Relaxed structures from a DFT study of a Si dangling bond (backed by two Si and one O) near the interface of HfO2/SiO2 on Si(001)

They can include metastable forms and reference structures, such as a clean host or a free molecule. Learned potentials proposed many of the starting structures, and made any amorphous part.

A reaction's end (H4Hf33O130Si122), relaxed in r2SCAN:
289
Lattice="10.8885 0 0 0 10.8885 0 1.0762 -0.3654 37.9438" pbc="T T T"
O 2.862 2.733 0.129
O 8.326 8.116 0.182
Si 9.47 9.272 0.244
Si 4.043 3.858 0.269
Si 1.6 1.736 0.402
Si 2.012 7.049 0.359
Si 4.112 9.389 0.398
Si 7.208 6.974 0.478
Si 7.521 1.801 0.55
Si 9.193 3.582 0.586
Si 0.252 8.152 1.524
Si 2.836 0.054 1.595
Si 5.685 2.785 1.635
Si 8.495 0.024 1.697
Si 3.041 5.466 1.703
Si 5.642 8.2 1.725
Si 0.111 2.768 1.838
Si 8.317 5.388 1.778
Si 4.282 1.381 2.957
Si 9.793 6.799 2.978
Si 1.54 9.534 2.982
Si 7.045 9.577 3.029
Si 6.938 4.107 3.142
Si 1.573 4.16 3.052
Si 4.353 6.809 3.112
Si 9.794 1.298 3.179
Si 5.64 0.032 4.365
Si 2.938 2.739 4.361
Si 8.36 2.711 4.425
Si 0.227 5.494 4.416
Si 2.923 8.195 4.371
Si 8.414 8.171 4.353
Si 5.657 5.472 4.518
Si 0.267 10.838 4.479
Si 4.297 9.55 5.749
Si 1.618 1.371 5.778
Si 6.992 1.366 5.765
Si 4.26 4.085 5.784
Si 9.751 4.097 5.755
Si 1.576 6.849 5.762
Si 7.069 6.842 5.791
Si 9.745 9.5 5.784
Si 8.37 0.001 7.101
Si 0.223 2.73 7.118
Si 5.646 2.735 7.119
Si 2.917 5.477 7.115
Si 8.415 5.458 7.143
Si 5.672 8.201 7.125
Si 2.963 0.018 7.155
Si 0.217 8.159 7.151
Si 4.329 1.387 8.514
Si 9.724 1.365 8.465
Si 1.573 4.118 8.475
Si 7.022 4.086 8.466
Si 4.298 6.817 8.471
Si 9.755 6.816 8.534
Si 1.579 9.523 8.494
Si 7.038 9.554 8.498
Si 11.066 -0.018 9.817
Si 8.348 2.708 9.839
Si 2.968 2.797 9.826
Si 5.691 5.476 9.814
Si 5.701 0.03 9.866
Si 11.094 5.422 9.873
Si 2.958 8.17 9.862
Si 8.383 8.193 9.878
Si 1.584 1.375 11.057
Si 4.387 4.118 11.218
Si 9.67 4.083 11.192
Si 1.538 6.824 11.221
Si 7.008 6.825 11.217
Si 4.36 9.54 11.198
Si 7.031 1.366 11.291
Si 9.72 9.552 11.277
Si 2.967 0.084 12.404
Si 11.045 2.622 12.391
Si 3.138 5.67 12.497
Si 8.359 5.488 12.58
Si 5.713 8.211 12.627
Si 11.084 8.168 12.609
Si 8.337 -0.021 12.71
Si 5.693 2.75 12.669
H 2.721 4.365 13.351
Si 1.663 9.602 13.745
Si 4.252 1.347 13.922
Si 1.263 3.99 13.877
Si 9.791 1.345 13.953
Si 7.048 4.138 14.032
Si 9.771 6.769 13.966
Si 4.303 6.976 14.085
Si 7.014 9.504 14.177
Si 2.566 2.483 15.11
Si 0.543 0.151 15.185
Si 8.786 3.033 15.221
Si 3.276 8.812 15.24
Si 5.092 10.443 15.242
Si 5.882 5.765 15.32
Si 11.055 5.396 15.407
Si 8.271 7.843 15.458
O 1.594 1.302 15.688
O 9.891 4.131 15.72
O 7.07 6.781 15.778
O 3.047 3.313 16.419
O 8.196 2.224 16.519
H 5.365 -0.005 16.64
O 11.156 10.191 16.564
O 5.124 5.397 16.714
O 2.499 8.676 16.704
O 8.925 8.095 16.957
Si 1.268 9.348 17.55
O 6.478 3.552 17.916
Si 7.864 2.72 18.023
Si 2.588 3.389 17.973
O 9.998 5.903 18.034
O 1.063 3.968 18.11
Si 5.316 4.654 18.129
Si 9.786 7.501 18.208
O 11.232 8.228 18.26
O 9.226 3.457 18.547
O 2.69 1.907 18.59
O 3.826 4.225 18.637
Si 10.498 4.49 18.675
O 1.935 10.277 18.695
O 7.445 1.487 18.956
O 5.942 5.589 19.296
Si 2.058 0.772 19.532
O 8.993 7.758 19.634
O 11.449 1.304 19.898
O 6.662 10.073 19.986
O 10.734 4.75 20.244
Si 7.528 0.548 20.255
O 9.125 0.266 20.445
Si 6.379 5.198 20.81
O 2.92 0.58 20.881
Si 10.384 1.047 21.061
O 7.822 4.54 21.085
Si 9.187 8.002 21.228
Hf 5.99 8.806 21.317
O 5.275 4.165 21.436
O 6.373 6.67 21.515
O 7.068 1.219 21.644
O 10.356 8.964 21.595
O 3.243 5.765 21.667
Hf 9.708 4.474 21.838
O 10.021 2.427 21.909
O 4.138 8.239 21.888
O 9.312 6.591 22.082
O 7.847 8.58 22.061
O 2.842 3.149 22.169
Si 3.88 4.373 22.194
O 1.539 7.704 22.156
O 11.042 0.292 22.339
Si 3.003 7.192 22.374
O 5.383 10.286 22.577
Hf 3.138 1.042 22.791
Hf 0.684 9.243 23.129
O 11.284 4.825 23.154
Hf 7.574 6.647 23.337
O 2.576 9.963 23.294
Hf 6.57 0.859 23.533
O 4.895 1.967 23.583
O 1.582 1.823 23.74
O 6.462 5.017 23.821
O 3.832 4.607 23.852
Hf 10.427 1.549 23.96
O 8.399 1.991 24.008
O 8.851 4.875 23.956
O 3.337 7.214 24.049
O 5.871 7.624 24.043
Hf 4.43 9.202 24.127
Hf 1.837 3.837 24.177
Hf 10.422 6.041 24.738
O 11.454 7.837 24.665
O 10.625 10.609 24.735
O 8.722 7.462 24.791
O 6.213 10.156 24.89
Hf 7.494 3.615 25.014
Hf 5.031 5.931 24.985
O 3.709 0.345 25.058
O 10.99 3.082 25.261
O 6.572 1.679 25.546
O 1.372 5.488 25.472
Hf 4.533 2.207 25.72
O 2.708 3.019 25.902
O 5.579 4.02 25.932
Hf 2.149 7.325 26.011
O 3.708 8.781 26.031
O 6.692 6.28 26.325
O 3.752 6.031 26.509
O 8.595 9.777 26.523
O 9.78 6.001 26.612
Hf 6.811 -0.237 26.754
O 1.446 0.783 26.849
Hf 8.289 7.594 26.785
Hf 10.514 10.427 26.789
O 7.987 3.764 26.907
O 1.273 9.127 26.869
Hf 3.012 10.482 26.903
O 9.915 1.459 27.033
Hf 0.93 2.722 27.157
O 4.681 0.899 27.353
O 6.485 8.825 27.556
Hf 6.5 4.923 27.892
O 9.965 7.952 28.02
O 1.937 6.911 28.072
O 7.257 1.139 28.19
O 10.38 3.92 28.203
O 2.231 3.799 28.32
Hf 8.867 2.501 28.376
O 4.895 3.677 28.456
Hf 3.371 5.479 28.493
O 8.014 6.179 28.55
Hf 9.946 5.861 28.75
O 5.215 6.397 28.848
O 2.764 9.727 28.865
O 10.611 10.341 28.873
Hf 0.826 8.519 28.975
Hf 5.588 1.885 29.201
O 0.916 1.874 29.348
O 7.29 3.476 29.403
Hf 5.756 8.337 29.386
O 5.399 10.493 29.66
O 3.718 1.514 29.897
O 11.06 6.943 30.113
Hf 2.348 2.977 30.199
O 9.268 1.886 30.272
O 2.897 5.12 30.381
O 7.372 8.212 30.366
Hf 3.595 10.37 30.519
Hf 10.89 0.497 30.582
O 9.528 4.671 30.739
O 4.395 8.478 30.888
O 0.915 9.368 30.883
O 5.843 2.505 31.236
Hf 7.919 3.25 31.391
O 1.935 0.863 31.604
O 1.047 3.694 31.653
Si 7.702 8.411 31.934
Si 10.568 4.51 31.956
O 3.495 3.386 32.069
O 7.063 4.933 32.071
Hf 11.156 7.873 32.133
O 9.163 7.85 32.198
O 9.873 0.097 32.274
O 2.386 7.218 32.255
O 7.452 9.958 32.309
Si 4.823 2.602 32.509
Hf 2.506 5.19 32.456
O 7.8 1.714 32.628
O 11.226 5.821 32.62
O 3.2 9.842 32.698
O 6.493 7.596 32.753
Si 8.4 0.252 32.917
O 4.25 1.121 32.883
O 4.716 5.949 32.942
Si 2.736 0.48 32.991
Hf 4.047 7.958 32.953
O 9.751 3.598 33.061
Si 6.366 5.943 33.087
O 5.435 3.318 33.842
O 11.19 8.724 33.924
O 1.915 0.782 34.312
O 2.427 5.204 34.419
O 8.254 0.07 34.542
O 7.178 5.839 34.501
Si 9.973 3.444 34.721
O 3.405 7.624 34.813
O 11.498 2.888 35.063
O 9.249 7.471 35.235
O 3.478 2.544 35.324
O 8.778 2.517 35.253
O 9.63 4.918 35.276
Si 1.946 1.962 35.435
Si 5.105 2.8 35.368
Si 2.432 6.459 35.435
Si 10.746 8.143 35.353
O 6.189 1.572 35.519
Si 8.476 6.064 35.463
Si 7.803 1.246 35.552
O 11.814 6.986 35.728
O 5.435 3.811 36.608
O 10.8 9.23 36.592
O 1.857 1.274 36.901
O 2.863 5.89 36.899
O 7.857 5.999 36.965
O 8.152 0.784 37.052
H 5.838 9.596 37.132
H 10.757 3.643 37.203
O 4.107 7.887 37.868

A reaction's end (H4Hf33O130Si122), relaxed in HSE06:
289
Lattice="10.8885 0 0 0 10.8885 0 1.0762 -0.3654 37.9438" pbc="T T T"
O 2.856 2.722 0.16
O 8.32 8.112 0.214
Si 4.034 3.846 0.291
Si 9.464 9.263 0.264
Si 1.596 1.725 0.423
Si 2.006 7.053 0.37
Si 4.103 9.391 0.424
Si 7.201 6.972 0.498
Si 7.508 1.796 0.576
Si 9.175 3.571 0.62
Si 0.244 8.145 1.542
Si 2.828 0.051 1.622
Si 8.484 0.015 1.711
Si 5.673 2.777 1.659
Si 3.027 5.462 1.711
Si 5.632 8.194 1.743
Si 8.304 5.384 1.8
Si 0.101 2.759 1.853
Si 4.271 1.377 2.979
Si 9.785 6.793 2.992
Si 1.527 9.529 2.998
Si 7.033 9.572 3.042
Si 1.558 4.161 3.061
Si 4.34 6.8 3.123
Si 9.781 1.29 3.189
Si 6.923 4.102 3.159
Si 5.63 0.024 4.379
Si 2.925 2.744 4.365
Si 8.347 2.703 4.433
Si 0.211 5.487 4.433
Si 2.911 8.186 4.379
Si 8.403 8.165 4.359
Si 5.641 5.466 4.53
Si 0.254 10.834 4.489
Si 1.602 1.38 5.772
Si 6.981 1.36 5.776
Si 4.246 4.08 5.794
Si 9.729 4.09 5.767
Si 1.564 6.843 5.773
Si 7.056 6.837 5.792
Si 4.284 9.54 5.754
Si 9.731 9.495 5.787
Si 2.948 0.028 7.135
Si 8.362 -0.006 7.106
Si 0.21 2.729 7.122
Si 5.632 2.728 7.125
Si 2.905 5.47 7.124
Si 5.662 8.189 7.126
Si 8.386 5.45 7.152
Si 11.089 8.157 7.152
Si 4.309 1.379 8.509
Si 9.716 1.359 8.467
Si 1.555 4.116 8.482
Si 6.989 4.083 8.484
Si 4.294 6.804 8.475
Si 9.736 6.806 8.526
Si 1.565 9.546 8.467
Si 7.028 9.543 8.494
Si 5.69 0.025 9.849
Si 11.057 -0.023 9.822
Si 8.341 2.708 9.831
Si 2.949 2.782 9.822
Si 2.954 8.205 9.806
Si 5.638 5.438 9.855
Si 11.092 5.445 9.872
Si 8.361 8.172 9.871
Si 1.572 1.374 11.067
Si 9.673 4.084 11.181
Si 6.985 6.801 11.212
Si 1.574 6.875 11.156
Si 4.359 9.527 11.175
Si 7.017 1.362 11.267
Si 4.292 4.1 11.269
Si 9.701 9.536 11.259
Si 2.969 0.063 12.387
Si 11.044 2.63 12.412
Si 2.943 5.576 12.535
Si 5.677 2.734 12.649
Si 8.356 5.468 12.57
Si 5.677 8.167 12.608
Si 11.096 8.163 12.57
Si 8.314 -0.042 12.67
Si 1.212 4.365 13.525
Si 1.676 9.587 13.73
Si 4.373 1.201 13.904
Si 9.757 1.319 13.911
Si 9.826 6.722 13.937
H 2.475 3.387 14.04
Si 7.027 4.115 14.007
Si 4.248 6.906 14.028
Si 7.044 9.426 14.12
Si 0.543 0.175 15.114
Si 2.791 2.348 15.135
Si 8.733 2.975 15.187
Si 3.288 8.753 15.206
Si 5.155 10.31 15.229
Si 11.019 5.246 15.335
Si 5.864 5.756 15.284
Si 8.299 7.793 15.413
O 1.503 1.461 15.48
O 9.823 4.081 15.681
O 7.073 6.758 15.717
O 3.046 3.305 16.392
O 8.167 2.183 16.505
O 11.25 10.291 16.55
H 5.412 -0.098 16.617
O 5.133 5.403 16.699
O 2.514 8.667 16.679
O 8.926 8.071 16.92
Si 1.306 9.375 17.52
O 6.481 3.552 17.888
Si 7.865 2.719 17.998
Si 2.586 3.389 17.952
O 10.054 5.921 18.011
O 1.074 3.98 18.089
Si 5.324 4.653 18.106
Si 9.804 7.514 18.172
O 11.231 8.272 18.198
O 2.672 1.898 18.543
O 9.226 3.478 18.489
O 3.832 4.211 18.603
Si 10.503 4.496 18.65
O 1.982 10.266 18.689
O 7.455 1.515 18.968
O 5.94 5.573 19.287
Si 2.073 0.767 19.517
O 9.031 7.767 19.608
O 0.572 1.277 19.888
O 6.666 10.088 19.973
Si 7.536 0.556 20.25
O 10.718 4.726 20.222
O 9.131 0.27 20.434
Si 6.374 5.198 20.804
O 2.942 0.613 20.861
Si 10.392 1.041 21.051
O 7.813 4.544 21.089
Si 9.199 7.996 21.207
Hf 5.994 8.811 21.296
O 5.268 4.176 21.437
O 6.366 6.671 21.5
O 7.081 1.213 21.643
O 10.354 8.955 21.613
O 3.244 5.78 21.672
Hf 9.705 4.473 21.828
O 10.031 2.422 21.896
O 4.149 8.248 21.881
O 7.851 8.565 22.026
O 9.311 6.583 22.055
O 2.845 3.169 22.177
Si 3.88 4.39 22.2
O 1.555 7.723 22.152
O 11.043 0.291 22.332
Si 3.015 7.209 22.373
O 5.414 10.274 22.578
Hf 3.134 1.056 22.778
Hf 0.695 9.252 23.129
O 11.27 4.819 23.152
Hf 7.575 6.65 23.319
O 2.592 9.979 23.28
Hf 6.577 0.863 23.529
O 4.889 1.954 23.574
O 1.581 1.837 23.721
O 6.466 5.028 23.827
Hf 10.433 1.56 23.948
O 3.836 4.622 23.853
O 8.849 4.883 23.944
O 8.403 2.004 24.006
O 3.347 7.231 24.045
O 5.878 7.626 24.043
Hf 4.441 9.211 24.126
Hf 1.838 3.847 24.179
Hf 10.42 6.05 24.73
O 11.458 7.845 24.661
O 10.635 10.629 24.734
O 8.722 7.454 24.78
O 6.216 10.171 24.896
Hf 7.495 3.626 25.017
Hf 5.04 5.937 24.992
O 3.708 0.349 25.067
O 11 3.079 25.261
O 6.571 1.694 25.529
O 1.371 5.501 25.456
Hf 4.533 2.206 25.709
O 2.71 3.022 25.893
O 5.58 4.025 25.933
Hf 2.153 7.333 26.011
O 3.705 8.791 26.025
O 6.693 6.285 26.332
O 3.751 6.043 26.509
O 8.606 9.782 26.521
O 9.781 6.011 26.605
Hf 6.824 -0.229 26.757
Hf 8.298 7.595 26.781
Hf 10.525 10.444 26.789
O 1.455 0.788 26.858
O 7.981 3.769 26.913
O 1.278 9.136 26.873
Hf 3.017 10.486 26.912
O 9.927 1.471 27.048
Hf 0.933 2.725 27.162
O 4.688 0.913 27.349
O 6.503 8.839 27.565
Hf 6.507 4.933 27.9
O 9.972 7.947 28.02
O 1.938 6.915 28.067
O 7.257 1.154 28.185
O 10.382 3.928 28.204
O 2.238 3.799 28.321
Hf 8.869 2.512 28.383
O 4.905 3.695 28.471
Hf 3.375 5.482 28.494
O 8.022 6.188 28.547
Hf 9.954 5.873 28.747
O 5.213 6.413 28.848
O 2.771 9.73 28.874
O 10.62 10.341 28.869
Hf 0.83 8.524 28.976
Hf 5.591 1.894 29.205
O 0.919 1.881 29.361
O 7.294 3.48 29.413
Hf 5.765 8.35 29.394
O 5.4 10.501 29.652
O 3.725 1.522 29.901
O 11.062 6.95 30.111
Hf 2.352 2.985 30.205
O 9.264 1.882 30.269
O 2.891 5.119 30.377
O 7.374 8.23 30.38
Hf 3.604 10.381 30.526
Hf 10.889 0.497 30.583
O 9.541 4.656 30.764
O 4.413 8.499 30.9
O 0.904 9.37 30.883
O 5.853 2.502 31.248
Hf 7.926 3.252 31.402
O 1.939 0.859 31.607
O 1.064 3.698 31.668
Si 7.715 8.419 31.945
Si 10.584 4.505 31.977
O 3.512 3.401 32.062
O 7.073 4.93 32.096
Hf 11.162 7.875 32.141
O 9.174 7.857 32.195
O 9.88 0.106 32.278
O 2.402 7.225 32.26
O 7.468 9.962 32.329
Si 4.827 2.606 32.515
Hf 2.519 5.199 32.461
O 7.82 1.718 32.636
O 11.245 5.824 32.616
O 3.208 9.851 32.701
O 6.513 7.599 32.763
Si 8.414 0.259 32.931
O 4.244 1.128 32.88
Si 2.736 0.483 32.996
O 4.735 5.966 32.953
Hf 4.059 7.966 32.963
O 9.784 3.601 33.093
Si 6.383 5.951 33.103
O 5.426 3.309 33.856
O 11.183 8.717 33.936
O 1.917 0.788 34.316
O 2.443 5.222 34.42
O 7.189 5.849 34.517
O 8.268 0.077 34.553
Si 9.991 3.442 34.751
O 3.42 7.635 34.819
O 11.513 2.886 35.101
O 3.486 2.525 35.344
O 8.798 2.509 35.269
O 9.629 4.91 35.306
O 9.262 7.461 35.255
Si 5.11 2.787 35.383
Si 2.449 6.471 35.441
Si 10.754 8.139 35.369
O 6.205 1.571 35.521
Si 1.955 1.949 35.457
Si 8.483 6.062 35.487
Si 7.816 1.248 35.567
O 11.832 6.995 35.733
O 5.433 3.786 36.631
O 10.799 9.216 36.614
O 1.87 1.252 36.916
O 2.873 5.906 36.904
O 7.857 6.003 36.983
O 8.149 0.794 37.07
H 10.726 3.625 37.231
H 5.827 9.599 37.159
O 4.093 7.898 37.896
